Relaxed structures from a DFT study of the reaction O-H* + SiMe3(NMe2) → O-SiMe3* + HNMe2 (first ligand exchange) on amorphous InGaZnO4 with 6.9 OH per nm²

They can include metastable forms and reference structures, such as a clean host or a free molecule. Learned potentials proposed many of the starting structures, and made any amorphous part.

A slab (Ga12H14In12O55Zn12), relaxed in r2SCAN+rVV10 with the first 49 atoms held:
105
Lattice="10.829 0 0 0.3179 10.7511 0 0 0 30" pbc="T T F"
H 6.159 1.301 6.038
H 9.985 6.903 6
O 6.706 1.677 6.732
H 1.831 8.44 6.737
O 10.09 6.826 6.95
O 8.868 9.608 7.05
H 6.772 5.285 7.134
O 2.513 8.651 7.381
H 3.297 10.146 7.561
Zn 3.717 7.121 7.902
Zn 6.086 3.032 8.03
O 6.423 4.947 7.963
O 2.601 5.678 8.016
In 7.698 0.346 8.124
Zn 0.766 6.134 8.088
Ga 9.493 8.29 8.071
O 3.888 10.652 8.162
O 5.386 7.717 8.442
O 4.489 2.702 9.114
O 0.259 7.92 9.051
O 1.716 3.176 9.243
Zn 1.709 9.127 9.236
Ga 4.83 9.322 9.173
O 7.258 2.042 9.269
In 2.622 1.39 9.402
H 9.552 5.044 9.396
O 10.501 5.272 9.447
O 6.345 10.305 9.376
O 8.415 7.617 9.45
In 3.377 4.463 9.578
In 6.727 6.307 9.645
O 9.246 10.389 9.787
O 0.994 0.127 9.881
O 3.435 8.629 10.243
In 5.629 1.426 10.6
O 8.09 4.944 10.619
O 4.987 5.459 10.582
Ga 10.218 0.599 10.681
O 9.913 2.411 10.734
Zn 8.079 2.971 10.749
In 10.23 7.105 10.838
In 7.68 9.351 10.783
In 0.573 3.853 10.89
O 3.678 0.929 11.12
O 2.184 5.177 11.183
Zn 4.381 7.154 11.381
O 6.287 7.765 11.385
O 6.467 2.804 11.964
Zn 2.419 8.977 11.968
O 0.566 8.504 11.879
O 6.586 0.078 11.97
O 1.538 2.359 12.115
O 10.4 5.537 12.213
Zn 5.675 4.578 12.291
Ga 8.679 4.978 12.436
O 8.771 8.32 12.434
O 9.962 0.343 12.521
Ga 2.892 1.193 12.862
O 3.295 7.318 12.902
Ga 7.124 7.546 13.088
Ga 10.279 9.336 13.079
O 8.907 3.296 13.191
O 7.184 5.717 13.214
In 2.3 5.432 13.278
O 3.043 10.109 13.325
In 10.751 2.176 13.441
In 6.53 1.258 13.597
O 4.258 4.61 13.656
O 4.443 1.652 13.882
Zn 4.096 8.612 14.147
O 5.997 8.493 14.176
O 1.632 1.341 14.452
O 0.959 4.068 14.527
Ga 4.73 3.245 14.76
O 1.319 6.592 14.832
O 10.811 9.622 14.821
O 6.595 2.936 15.012
Ga 8.396 3.347 14.995
O 7.422 0.038 15.063
Zn 1.892 10.298 15.183
H 1.856 7.279 15.283
O 9.735 2.106 15.437
O 8.367 7.912 15.415
O 9.11 4.923 15.544
Ga 7.023 9.175 15.556
Zn 9.224 0.305 15.727
Ga 0.195 5.356 15.746
O 2.911 8.69 15.732
In 1.498 2.569 16.089
Zn 10.268 8.411 16.217
O 3.619 3.182 16.272
Ga 8.453 6.384 16.475
H 3.385 8.761 16.568
H 3.707 3.937 16.865
O 10.275 6.675 16.938
O 1.414 0.682 17.009
O 6.064 9.055 17.094
O 0.959 4.287 17.185
O 9.948 10.028 17.341
H 0.643 0.434 17.537
O 7.042 6.093 17.526
H 5.973 9.891 17.557
H 6.569 6.928 17.657
H 0.482 4.333 18.018
H 9.294 9.952 18.04

A slab (C5Ga12H29In12NO55SiZn12), relaxed in r2SCAN+rVV10 with the first 49 atoms held:
127
Lattice="10.829 0 0 0.3179 10.7511 0 0 0 30" pbc="T T F"
H 6.159 1.301 6.038
H 9.985 6.903 6
O 6.706 1.677 6.732
H 1.831 8.44 6.737
O 10.09 6.826 6.95
O 8.868 9.608 7.05
H 6.772 5.285 7.134
O 2.513 8.651 7.381
H 3.297 10.146 7.561
Zn 3.717 7.121 7.902
Zn 6.086 3.032 8.03
O 6.423 4.947 7.963
O 2.601 5.678 8.016
In 7.698 0.346 8.124
Zn 0.766 6.134 8.088
Ga 9.493 8.29 8.071
O 3.888 10.652 8.162
O 5.386 7.717 8.442
O 4.489 2.702 9.114
O 0.259 7.92 9.051
O 1.716 3.176 9.243
Zn 1.709 9.127 9.236
Ga 4.83 9.322 9.173
O 7.258 2.042 9.269
In 2.622 1.39 9.402
H 9.552 5.044 9.396
O 10.501 5.272 9.447
O 6.345 10.305 9.376
O 8.415 7.617 9.45
In 3.377 4.463 9.578
In 6.727 6.307 9.645
O 9.246 10.389 9.787
O 0.994 0.127 9.881
O 3.435 8.629 10.243
In 5.629 1.426 10.6
O 8.09 4.944 10.619
O 4.987 5.459 10.582
Ga 10.218 0.599 10.681
O 9.913 2.411 10.734
Zn 8.079 2.971 10.749
In 10.23 7.105 10.838
In 7.68 9.351 10.783
In 0.573 3.853 10.89
O 3.678 0.929 11.12
O 2.184 5.177 11.183
Zn 4.381 7.154 11.381
O 6.287 7.765 11.385
O 6.467 2.804 11.964
Zn 2.419 8.977 11.968
O 0.556 8.511 11.887
O 6.583 0.074 11.975
O 1.536 2.353 12.109
O 10.395 5.544 12.211
Zn 5.668 4.564 12.298
Ga 8.675 4.985 12.434
O 9.952 0.346 12.523
O 8.752 8.313 12.488
Ga 2.891 1.186 12.865
O 3.316 7.32 12.906
Ga 7.085 7.534 13.064
Ga 10.27 9.344 13.093
O 8.895 3.312 13.202
O 7.176 5.713 13.214
In 2.34 5.413 13.271
O 3.068 10.099 13.32
In 10.741 2.19 13.438
In 6.538 1.269 13.603
O 4.268 4.582 13.662
O 4.449 1.649 13.879
O 6.03 8.418 14.248
Zn 4.112 8.609 14.164
O 1.594 1.307 14.432
O 0.969 4.052 14.485
Ga 4.708 3.231 14.804
O 1.417 6.543 14.843
O 10.769 9.6 14.849
O 7.437 0.001 15.034
O 6.595 2.947 15.041
Ga 8.395 3.398 15.01
Zn 1.882 10.28 15.188
H 1.896 7.268 15.298
O 9.713 2.134 15.439
O 9.11 5.006 15.518
Zn 9.213 0.327 15.719
Ga 0.227 5.344 15.697
O 2.915 8.7 15.741
Ga 6.924 9.23 15.657
In 1.522 2.543 16.071
O 8.234 8.011 16.055
H 4.018 6.086 16.154
O 3.577 3.129 16.266
Zn 10.252 8.487 16.354
H 3.458 8.869 16.523
H 5.639 5.528 16.611
Ga 8.605 6.34 16.723
H 5.189 7.223 16.826
C 4.82 6.197 16.889
O 10.439 6.7 16.917
O 5.636 9.539 16.914
O 1.448 0.663 17.017
H 5.486 10.483 17.03
H 3.761 3.593 17.161
O 0.802 4.19 17.17
O 10.039 10.165 17.395
H 0.645 0.417 17.501
H 0.129 4.107 17.852
O 7.72 5.578 18.08
H 1.752 6.332 18.123
H 9.377 10.113 18.089
H 6.099 3.829 18.265
H 5.198 2.322 18.537
Si 4.168 5.842 18.6
H 7.185 6.217 18.557
N 4.041 4.073 18.696
H 2.636 7.724 18.741
C 2.508 6.641 18.845
C 5.315 3.361 18.862
H 2.851 2.432 19.256
H 2.069 4.013 19.417
C 3.008 3.479 19.543
H 5.635 7.495 19.736
H 2.112 6.463 19.848
H 5.643 3.356 19.909
C 5.285 6.483 19.968
H 6.153 5.852 20.171
H 3.287 3.496 20.605
H 4.718 6.552 20.9

A slab (C5Ga12H29In12NO55SiZn12), relaxed in r2SCAN+rVV10 with the first 49 atoms held:
127
Lattice="10.829 0 0 0.3179 10.7511 0 0 0 30" pbc="T T F"
H 6.159 1.301 6.038
H 9.985 6.903 6
O 6.706 1.677 6.732
H 1.831 8.44 6.737
O 10.09 6.826 6.95
O 8.868 9.608 7.05
H 6.772 5.285 7.134
O 2.513 8.651 7.381
H 3.297 10.146 7.561
Zn 3.717 7.121 7.902
Zn 6.086 3.032 8.03
O 6.423 4.947 7.963
O 2.601 5.678 8.016
In 7.698 0.346 8.124
Zn 0.766 6.134 8.088
Ga 9.493 8.29 8.071
O 3.888 10.652 8.162
O 5.386 7.717 8.442
O 4.489 2.702 9.114
O 0.259 7.92 9.051
O 1.716 3.176 9.243
Zn 1.709 9.127 9.236
Ga 4.83 9.322 9.173
O 7.258 2.042 9.269
In 2.622 1.39 9.402
H 9.552 5.044 9.396
O 10.501 5.272 9.447
O 6.345 10.305 9.376
O 8.415 7.617 9.45
In 3.377 4.463 9.578
In 6.727 6.307 9.645
O 9.246 10.389 9.787
O 0.994 0.127 9.881
O 3.435 8.629 10.243
In 5.629 1.426 10.6
O 8.09 4.944 10.619
O 4.987 5.459 10.582
Ga 10.218 0.599 10.681
O 9.913 2.411 10.734
Zn 8.079 2.971 10.749
In 10.23 7.105 10.838
In 7.68 9.351 10.783
In 0.573 3.853 10.89
O 3.678 0.929 11.12
O 2.184 5.177 11.183
Zn 4.381 7.154 11.381
O 6.287 7.765 11.385
O 6.467 2.804 11.964
Zn 2.419 8.977 11.968
O 0.555 8.512 11.887
O 6.584 0.075 11.974
O 1.536 2.352 12.108
O 10.395 5.544 12.211
Zn 5.67 4.564 12.298
Ga 8.675 4.985 12.434
O 9.952 0.345 12.522
O 8.752 8.313 12.487
Ga 2.891 1.186 12.865
O 3.316 7.32 12.906
Ga 7.084 7.534 13.064
Ga 10.27 9.344 13.093
O 8.895 3.313 13.202
O 7.176 5.713 13.212
In 2.341 5.412 13.271
O 3.069 10.099 13.319
In 10.741 2.19 13.438
In 6.537 1.267 13.604
O 4.269 4.581 13.661
O 4.448 1.648 13.88
O 6.031 8.417 14.249
Zn 4.113 8.609 14.164
O 1.593 1.306 14.432
O 0.967 4.051 14.483
Ga 4.708 3.23 14.804
O 1.417 6.542 14.842
O 10.768 9.6 14.849
O 6.594 2.946 15.041
Ga 8.394 3.399 15.01
O 7.755 10.748 15.032
Zn 1.881 10.279 15.188
H 1.895 7.266 15.297
O 9.712 2.133 15.438
O 9.108 5.007 15.519
Zn 9.211 0.327 15.721
Ga 0.226 5.343 15.696
O 2.914 8.699 15.74
Ga 6.921 9.228 15.66
In 1.523 2.544 16.071
H 4.029 6.086 16.144
O 8.229 8.012 16.07
O 3.578 3.129 16.266
Zn 10.249 8.488 16.355
H 3.459 8.868 16.521
H 5.647 5.525 16.606
Ga 8.607 6.339 16.731
H 5.201 7.22 16.821
C 4.829 6.195 16.882
O 10.441 6.701 16.915
O 5.626 9.544 16.907
O 1.448 0.664 17.018
H 5.477 10.488 17.02
H 3.762 3.593 17.162
O 0.803 4.189 17.169
O 10.038 10.167 17.397
H 0.645 0.418 17.502
H 0.131 4.108 17.853
O 7.734 5.568 18.09
H 1.761 6.337 18.117
H 9.377 10.112 18.092
H 6.104 3.828 18.264
H 5.201 2.321 18.532
Si 4.176 5.843 18.593
H 7.221 6.205 18.592
N 4.045 4.074 18.69
H 2.647 7.728 18.734
C 2.518 6.645 18.839
C 5.318 3.36 18.858
H 2.853 2.435 19.255
H 2.073 4.018 19.412
C 3.012 3.482 19.539
H 5.677 7.482 19.702
H 2.123 6.469 19.842
H 5.644 3.353 19.906
C 5.299 6.486 19.956
H 6.148 5.835 20.176
H 3.291 3.502 20.601
H 4.731 6.591 20.883

A slab (C5Ga12H29In12NO55SiZn12), relaxed in r2SCAN+rVV10 with the first 49 atoms held:
127
Lattice="10.829 0 0 0.3179 10.7511 0 0 0 30" pbc="T T F"
H 6.159 1.301 6.038
H 9.985 6.903 6
O 6.706 1.677 6.732
H 1.831 8.44 6.737
O 10.09 6.826 6.95
O 8.868 9.608 7.05
H 6.772 5.285 7.134
O 2.513 8.651 7.381
H 3.297 10.146 7.561
Zn 3.717 7.121 7.902
Zn 6.086 3.032 8.03
O 6.423 4.947 7.963
O 2.601 5.678 8.016
In 7.698 0.346 8.124
Zn 0.766 6.134 8.088
Ga 9.493 8.29 8.071
O 3.888 10.652 8.162
O 5.386 7.717 8.442
O 4.489 2.702 9.114
O 0.259 7.92 9.051
O 1.716 3.176 9.243
Zn 1.709 9.127 9.236
Ga 4.83 9.322 9.173
O 7.258 2.042 9.269
In 2.622 1.39 9.402
H 9.552 5.044 9.396
O 10.501 5.272 9.447
O 6.345 10.305 9.376
O 8.415 7.617 9.45
In 3.377 4.463 9.578
In 6.727 6.307 9.645
O 9.246 10.389 9.787
O 0.994 0.127 9.881
O 3.435 8.629 10.243
In 5.629 1.426 10.6
O 8.09 4.944 10.619
O 4.987 5.459 10.582
Ga 10.218 0.599 10.681
O 9.913 2.411 10.734
Zn 8.079 2.971 10.749
In 10.23 7.105 10.838
In 7.68 9.351 10.783
In 0.573 3.853 10.89
O 3.678 0.929 11.12
O 2.184 5.177 11.183
Zn 4.381 7.154 11.381
O 6.287 7.765 11.385
O 6.467 2.804 11.964
Zn 2.419 8.977 11.968
O 0.553 8.512 11.891
O 6.586 0.075 11.973
O 1.539 2.354 12.109
O 10.397 5.535 12.205
Zn 5.671 4.569 12.288
Ga 8.679 4.976 12.439
O 9.959 0.343 12.526
O 8.752 8.309 12.489
Ga 2.896 1.188 12.867
O 3.319 7.326 12.908
Ga 7.085 7.525 13.058
Ga 10.268 9.341 13.103
O 8.896 3.298 13.206
O 7.174 5.705 13.205
In 2.328 5.428 13.272
O 3.06 10.106 13.319
In 10.745 2.191 13.434
In 6.566 1.274 13.597
O 4.265 4.591 13.655
O 4.462 1.64 13.881
O 6.031 8.406 14.241
Zn 4.111 8.626 14.171
O 1.603 1.321 14.442
O 0.978 4.07 14.502
Ga 4.733 3.231 14.767
O 1.35 6.596 14.795
O 10.745 9.595 14.866
O 6.612 2.949 15.025
Ga 8.41 3.424 15.024
O 7.783 10.747 15.016
Zn 1.856 10.289 15.189
H 1.843 7.313 15.251
O 9.739 2.159 15.459
O 9.127 5.054 15.452
Ga 6.916 9.244 15.641
Zn 9.224 0.349 15.733
Ga 0.215 5.388 15.697
O 2.869 8.693 15.716
In 1.465 2.558 16.079
O 8.179 8.013 16.139
O 3.604 3.116 16.263
H 3.748 6.067 16.331
Zn 10.19 8.49 16.383
H 3.387 8.844 16.518
H 5.122 7.125 16.587
H 5.365 5.394 16.718
Ga 8.555 6.306 16.748
O 5.536 9.636 16.774
H 3.717 3.839 16.892
C 4.654 6.199 16.931
H 5.412 10.586 16.868
O 1.414 0.679 17.01
O 10.393 6.702 16.953
O 0.901 4.274 17.162
O 10.017 10.181 17.412
H 0.629 0.429 17.52
H 0.339 4.292 17.943
O 7.648 5.336 17.926
H 9.35 10.148 18.102
H 6.987 5.814 18.473
H 2.083 7.408 18.464
H 6.01 8.477 18.635
H 2.716 4.386 18.81
Si 4.27 6.287 18.761
H 3.351 8.6 18.785
C 2.981 7.607 19.057
H 4.357 3.823 19.18
C 3.637 4.629 19.347
N 5.767 6.618 19.611
C 6.275 7.984 19.572
H 7.37 7.978 19.658
H 2.683 7.647 20.108
H 3.393 4.64 20.412
H 5.881 8.592 20.4
H 5.791 4.92 20.855
C 6.09 5.967 20.872
H 7.173 6 21.033
H 5.61 6.454 21.734

A slab (C5Ga12H29In12NO55SiZn12), relaxed in r2SCAN+rVV10 with the first 49 atoms held:
127
Lattice="10.829 0 0 0.3179 10.7511 0 0 0 30" pbc="T T F"
H 6.159 1.301 6.038
H 9.985 6.903 6
O 6.706 1.677 6.732
H 1.832 8.44 6.737
O 10.09 6.826 6.95
O 8.868 9.608 7.05
H 6.772 5.285 7.134
O 2.513 8.651 7.381
H 3.297 10.146 7.561
Zn 3.717 7.121 7.902
Zn 6.086 3.032 8.03
O 6.423 4.947 7.963
O 2.601 5.678 8.016
In 7.698 0.346 8.124
Zn 0.766 6.134 8.088
Ga 9.493 8.29 8.071
O 3.888 10.652 8.162
O 5.386 7.717 8.442
O 4.489 2.702 9.114
O 0.259 7.92 9.051
O 1.716 3.176 9.243
Zn 1.709 9.127 9.236
Ga 4.83 9.322 9.173
O 7.258 2.042 9.269
In 2.622 1.39 9.402
H 9.552 5.044 9.396
O 10.501 5.272 9.447
O 8.415 7.617 9.45
O 6.345 10.305 9.376
In 3.377 4.463 9.578
In 6.727 6.307 9.645
O 9.246 10.39 9.787
O 0.994 0.127 9.881
O 3.435 8.628 10.243
In 5.629 1.426 10.6
O 8.09 4.944 10.619
O 4.987 5.459 10.582
Ga 10.218 0.599 10.681
O 9.913 2.411 10.734
Zn 8.079 2.971 10.749
In 10.23 7.105 10.838
In 7.68 9.351 10.783
In 0.573 3.853 10.89
O 3.678 0.929 11.12
O 2.184 5.177 11.183
Zn 4.381 7.154 11.381
O 6.286 7.765 11.385
O 6.467 2.804 11.964
Zn 2.419 8.978 11.968
O 0.566 8.505 11.879
O 6.588 0.074 11.977
O 1.529 2.357 12.124
O 10.404 5.545 12.215
Zn 5.673 4.572 12.286
Ga 8.68 4.987 12.429
O 8.767 8.324 12.441
O 9.959 0.345 12.522
Ga 2.887 1.193 12.859
O 3.293 7.32 12.901
Ga 7.12 7.544 13.085
Ga 10.282 9.339 13.077
O 8.917 3.313 13.185
O 7.184 5.717 13.215
In 2.295 5.437 13.277
O 3.037 10.11 13.329
In 10.75 2.176 13.463
In 6.514 1.247 13.606
O 4.245 4.605 13.631
O 4.44 1.656 13.862
Zn 4.086 8.61 14.15
O 5.989 8.475 14.188
O 1.627 1.341 14.464
O 0.978 4.066 14.537
Ga 4.715 3.257 14.753
O 1.301 6.596 14.83
O 10.807 9.632 14.824
O 6.586 2.942 14.992
Ga 8.386 3.355 14.978
O 7.358 0.037 15.128
Zn 1.896 10.309 15.195
H 1.848 7.268 15.289
O 9.685 2.085 15.416
O 8.378 7.907 15.426
O 9.106 4.916 15.57
Ga 7.01 9.142 15.573
Zn 9.19 0.292 15.724
O 2.906 8.698 15.741
Ga 0.198 5.341 15.759
In 1.617 2.601 16.085
Zn 10.293 8.406 16.212
O 3.657 3.229 16.267
Ga 8.476 6.389 16.497
H 3.385 8.751 16.576
O 10.295 6.677 16.949
O 1.474 0.722 17.052
O 6.043 8.915 17.105
H 4.138 3.027 17.155
O 0.902 4.251 17.196
O 9.976 10.033 17.339
H 6.637 2.418 17.397
H 0.656 0.497 17.516
H 4.964 0.75 17.534
O 7.102 6.158 17.619
H 6.602 6.991 17.639
H 6.121 9.64 17.729
H 0.389 4.257 18.008
H 9.352 9.955 18.065
H 3.239 5.313 18.22
C 6.299 2.876 18.331
H 6.47 3.953 18.261
C 4.628 1.147 18.5
N 4.869 2.589 18.521
H 3.564 0.925 18.582
H 4.899 5.666 18.722
C 3.93 5.297 19.067
H 6.902 2.471 19.156
H 1.872 2.572 19.175
H 5.17 0.622 19.302
Si 4.077 3.581 19.761
H 3.555 5.99 19.825
C 2.404 2.821 20.097
H 2.48 1.905 20.686
H 1.787 3.526 20.659
H 6.061 4.074 21.174
C 5.098 3.58 21.327
H 5.292 2.566 21.684
H 4.578 4.116 22.125

A slab (C3Ga12H22In12O55SiZn12), relaxed in r2SCAN+rVV10 with the first 49 atoms held:
117
Lattice="10.829 0 0 0.3179 10.7511 0 0 0 30" pbc="T T F"
H 6.159 1.301 6.038
H 9.985 6.903 6
O 6.706 1.677 6.732
H 1.831 8.44 6.737
O 10.09 6.826 6.95
O 8.868 9.608 7.05
H 6.772 5.285 7.134
O 2.513 8.651 7.381
H 3.297 10.146 7.561
Zn 3.717 7.121 7.902
Zn 6.086 3.032 8.03
O 6.423 4.947 7.963
O 2.601 5.678 8.016
In 7.698 0.346 8.124
Zn 0.766 6.134 8.088
Ga 9.493 8.29 8.071
O 3.888 10.652 8.162
O 5.386 7.717 8.442
O 4.489 2.702 9.114
O 0.259 7.92 9.051
O 1.716 3.176 9.243
Zn 1.709 9.127 9.236
Ga 4.83 9.322 9.173
O 7.258 2.042 9.269
In 2.622 1.39 9.402
H 9.552 5.044 9.396
O 10.501 5.272 9.447
O 6.345 10.305 9.376
O 8.415 7.617 9.45
In 3.377 4.463 9.578
In 6.727 6.307 9.645
O 9.246 10.389 9.787
O 0.994 0.127 9.881
O 3.435 8.629 10.243
In 5.629 1.426 10.6
O 8.09 4.944 10.619
O 4.987 5.459 10.582
Ga 10.218 0.599 10.681
O 9.913 2.411 10.734
Zn 8.079 2.971 10.749
In 10.23 7.105 10.838
In 7.68 9.351 10.783
In 0.573 3.853 10.89
O 3.678 0.929 11.12
O 2.184 5.177 11.183
Zn 4.381 7.154 11.381
O 6.287 7.765 11.385
O 6.467 2.804 11.964
Zn 2.419 8.977 11.968
O 0.556 8.511 11.887
O 6.59 0.078 11.969
O 1.539 2.356 12.111
O 10.396 5.538 12.208
Zn 5.673 4.57 12.287
Ga 8.677 4.981 12.438
O 9.961 0.344 12.525
O 8.754 8.314 12.481
Ga 2.894 1.185 12.864
O 3.314 7.321 12.908
Ga 7.089 7.538 13.068
Ga 10.272 9.34 13.098
O 8.9 3.301 13.202
O 7.176 5.714 13.214
In 2.319 5.43 13.276
O 3.052 10.104 13.322
In 10.75 2.186 13.437
In 6.563 1.268 13.595
O 4.26 4.583 13.645
O 4.463 1.633 13.87
O 6.018 8.446 14.22
Zn 4.101 8.616 14.173
O 1.618 1.331 14.445
O 0.97 4.07 14.512
Ga 4.726 3.221 14.756
O 1.34 6.602 14.805
O 10.768 9.605 14.853
O 7.456 0.014 15.026
O 6.607 2.952 15.027
Ga 8.41 3.398 15.013
Zn 1.869 10.295 15.188
H 1.86 7.295 15.268
O 9.741 2.141 15.452
O 9.127 5.008 15.497
Ga 6.933 9.238 15.628
Zn 9.226 0.332 15.735
Ga 0.226 5.379 15.722
O 2.884 8.702 15.731
H 5.196 5.691 15.878
O 8.244 7.988 15.913
In 1.474 2.56 16.086
O 3.606 3.115 16.252
Zn 10.231 8.469 16.341
H 3.396 8.838 16.539
Ga 8.547 6.341 16.676
H 5.011 7.238 16.687
C 4.883 6.159 16.818
H 3.743 3.822 16.894
H 3.806 5.996 16.946
O 5.66 9.513 16.896
O 1.404 0.681 17.009
O 10.373 6.69 16.964
H 5.557 10.445 17.11
O 0.968 4.293 17.167
O 10.005 10.138 17.396
H 0.625 0.429 17.526
O 7.49 5.664 17.927
H 0.493 4.356 18.001
H 5.736 3.171 18.073
H 9.349 10.088 18.096
Si 5.903 5.645 18.307
C 5.49 3.902 18.848
H 4.435 3.78 19.111
H 5.742 7.868 19.353
H 6.073 3.644 19.736
C 5.554 6.845 19.688
H 4.512 6.789 20.015
H 6.187 6.644 20.555

A slab (C3Ga12H22In12O55SiZn12), relaxed in r2SCAN+rVV10 with the first 49 atoms held:
117
Lattice="10.829 0 0 0.3179 10.7511 0 0 0 30" pbc="T T F"
H 6.159 1.301 6.038
H 9.985 6.903 6
O 6.706 1.677 6.732
H 1.831 8.44 6.737
O 10.09 6.826 6.95
O 8.868 9.608 7.05
H 6.772 5.285 7.134
O 2.513 8.651 7.381
H 3.297 10.146 7.561
Zn 3.717 7.121 7.902
Zn 6.086 3.032 8.03
O 6.423 4.947 7.963
O 2.601 5.678 8.016
In 7.698 0.346 8.124
Zn 0.766 6.134 8.088
Ga 9.493 8.29 8.071
O 3.888 10.652 8.162
O 5.386 7.717 8.442
O 4.489 2.702 9.114
O 0.259 7.92 9.051
O 1.716 3.176 9.243
Zn 1.709 9.127 9.236
Ga 4.83 9.322 9.173
O 7.258 2.042 9.269
In 2.622 1.39 9.402
H 9.552 5.044 9.396
O 10.501 5.272 9.447
O 6.345 10.305 9.376
O 8.415 7.617 9.45
In 3.377 4.463 9.578
In 6.727 6.307 9.645
O 9.246 10.389 9.787
O 0.994 0.127 9.881
O 3.435 8.629 10.243
In 5.629 1.426 10.6
O 8.09 4.944 10.619
O 4.987 5.459 10.582
Ga 10.218 0.599 10.681
O 9.913 2.411 10.734
Zn 8.079 2.971 10.749
In 10.23 7.105 10.838
In 7.68 9.351 10.783
In 0.573 3.853 10.89
O 3.678 0.929 11.12
O 2.184 5.177 11.183
Zn 4.381 7.154 11.381
O 6.287 7.765 11.385
O 6.467 2.804 11.964
Zn 2.419 8.977 11.968
O 0.567 8.502 11.883
O 6.586 0.078 11.968
O 1.539 2.359 12.115
O 10.4 5.536 12.213
Zn 5.675 4.577 12.291
Ga 8.679 4.976 12.436
O 8.771 8.318 12.433
O 9.964 0.342 12.521
Ga 2.894 1.193 12.862
O 3.298 7.318 12.904
Ga 7.124 7.544 13.082
Ga 10.278 9.335 13.082
O 8.907 3.294 13.193
O 7.185 5.716 13.215
In 2.302 5.432 13.279
O 3.045 10.108 13.326
In 10.753 2.175 13.441
In 6.535 1.258 13.595
O 4.259 4.608 13.659
O 4.447 1.651 13.881
O 5.999 8.492 14.171
Zn 4.097 8.612 14.152
O 1.635 1.342 14.452
O 0.965 4.07 14.528
Ga 4.734 3.243 14.76
O 1.325 6.594 14.837
O 10.815 9.62 14.824
O 7.44 0.026 15.037
O 6.599 2.933 15.013
Ga 8.399 3.346 14.999
Zn 1.894 10.298 15.178
H 1.86 7.28 15.291
O 9.741 2.107 15.439
O 8.382 7.919 15.419
O 9.118 4.923 15.539
Ga 7.031 9.174 15.543
Zn 9.229 0.306 15.725
Ga 0.2 5.357 15.749
O 2.916 8.697 15.739
In 1.5 2.571 16.087
Zn 10.273 8.415 16.23
O 3.626 3.168 16.275
Ga 8.458 6.384 16.468
H 3.386 8.785 16.576
H 3.728 3.908 16.885
O 10.276 6.674 16.943
O 1.411 0.686 17.01
O 6.042 9.062 17.048
O 0.963 4.288 17.187
O 9.97 10.042 17.343
H 0.631 0.433 17.524
H 5.734 1.422 17.46
O 7.024 6.098 17.491
H 6.512 6.919 17.522
H 7.356 0.928 17.922
H 0.48 4.329 18.017
H 9.334 9.993 18.062
C 6.306 0.895 18.228
H 3.578 10.479 18.357
Si 5.997 9.899 18.46
C 4.227 9.929 19.045
H 3.834 8.913 19.149
H 6.219 1.461 19.16
H 8.087 8.859 19.384
C 7.055 9.004 19.72
H 6.658 8.005 19.92
H 4.141 10.408 20.024
H 7.091 9.544 20.669

A slab (C3Ga12H22In12O55SiZn12), relaxed in r2SCAN+rVV10 with the first 49 atoms held:
117
Lattice="10.829 0 0 0.3179 10.7511 0 0 0 30" pbc="T T F"
H 6.159 1.301 6.038
H 9.985 6.903 6
O 6.706 1.677 6.732
H 1.832 8.44 6.737
O 10.09 6.826 6.95
O 8.868 9.608 7.05
H 6.772 5.285 7.134
O 2.513 8.651 7.381
H 3.297 10.146 7.561
Zn 3.717 7.121 7.902
Zn 6.086 3.032 8.03
O 6.423 4.947 7.963
O 2.601 5.678 8.016
In 7.698 0.346 8.124
Zn 0.766 6.134 8.088
Ga 9.493 8.29 8.071
O 3.888 10.652 8.162
O 5.386 7.717 8.442
O 4.489 2.702 9.114
O 0.259 7.92 9.051
O 1.716 3.176 9.243
Zn 1.709 9.127 9.236
Ga 4.83 9.322 9.173
O 7.258 2.042 9.269
In 2.622 1.39 9.402
H 9.552 5.044 9.396
O 10.501 5.272 9.447
O 8.415 7.617 9.45
O 6.345 10.305 9.376
In 3.377 4.463 9.578
In 6.727 6.307 9.645
O 9.246 10.39 9.787
O 0.994 0.127 9.881
O 3.435 8.628 10.243
In 5.629 1.426 10.6
O 8.09 4.944 10.619
O 4.987 5.459 10.582
Ga 10.218 0.599 10.681
O 9.913 2.411 10.734
Zn 8.079 2.971 10.749
In 10.23 7.105 10.838
In 7.68 9.351 10.783
In 0.573 3.853 10.89
O 3.678 0.929 11.12
O 2.184 5.177 11.183
Zn 4.381 7.154 11.381
O 6.286 7.765 11.385
O 6.467 2.804 11.964
Zn 2.419 8.978 11.968
O 0.556 8.51 11.887
O 6.592 0.079 11.968
O 1.539 2.356 12.11
O 10.396 5.538 12.208
Zn 5.673 4.57 12.286
Ga 8.676 4.982 12.438
O 9.961 0.344 12.525
O 8.755 8.314 12.481
Ga 2.893 1.185 12.864
O 3.315 7.321 12.908
Ga 7.09 7.539 13.069
Ga 10.273 9.34 13.098
O 8.9 3.303 13.201
O 7.176 5.715 13.213
In 2.32 5.429 13.276
O 3.052 10.104 13.322
In 10.75 2.187 13.438
In 6.563 1.268 13.596
O 4.26 4.582 13.644
O 4.464 1.632 13.868
O 6.018 8.446 14.221
Zn 4.101 8.617 14.173
O 1.618 1.33 14.444
O 0.968 4.069 14.512
Ga 4.725 3.219 14.755
O 1.346 6.599 14.808
O 10.769 9.605 14.854
O 7.452 0.016 15.03
O 6.606 2.954 15.028
Ga 8.411 3.399 15.012
Zn 1.871 10.293 15.19
H 1.864 7.292 15.271
O 9.74 2.142 15.45
O 9.126 5.007 15.502
Ga 6.932 9.237 15.631
Zn 9.224 0.333 15.733
Ga 0.227 5.379 15.724
O 2.892 8.704 15.736
H 5.228 5.664 15.862
O 8.246 7.988 15.91
In 1.474 2.559 16.086
O 3.605 3.105 16.25
Zn 10.231 8.473 16.344
H 3.413 8.848 16.537
Ga 8.551 6.345 16.68
H 5.034 7.198 16.693
C 4.907 6.117 16.807
H 3.755 3.794 16.908
H 3.829 5.953 16.92
O 5.656 9.507 16.897
O 1.399 0.68 17.007
O 10.378 6.693 16.962
H 5.567 10.435 17.131
O 0.968 4.291 17.166
O 10.002 10.143 17.396
H 0.618 0.429 17.523
H 5.801 3.121 17.959
H 0.501 4.359 18.004
O 7.507 5.689 17.951
H 9.348 10.103 18.099
Si 5.916 5.588 18.298
C 5.574 3.811 18.776
H 4.54 3.643 19.09
H 5.67 7.765 19.42
H 6.212 3.536 19.621
C 5.49 6.726 19.709
H 4.438 6.639 19.99
H 6.092 6.508 20.594
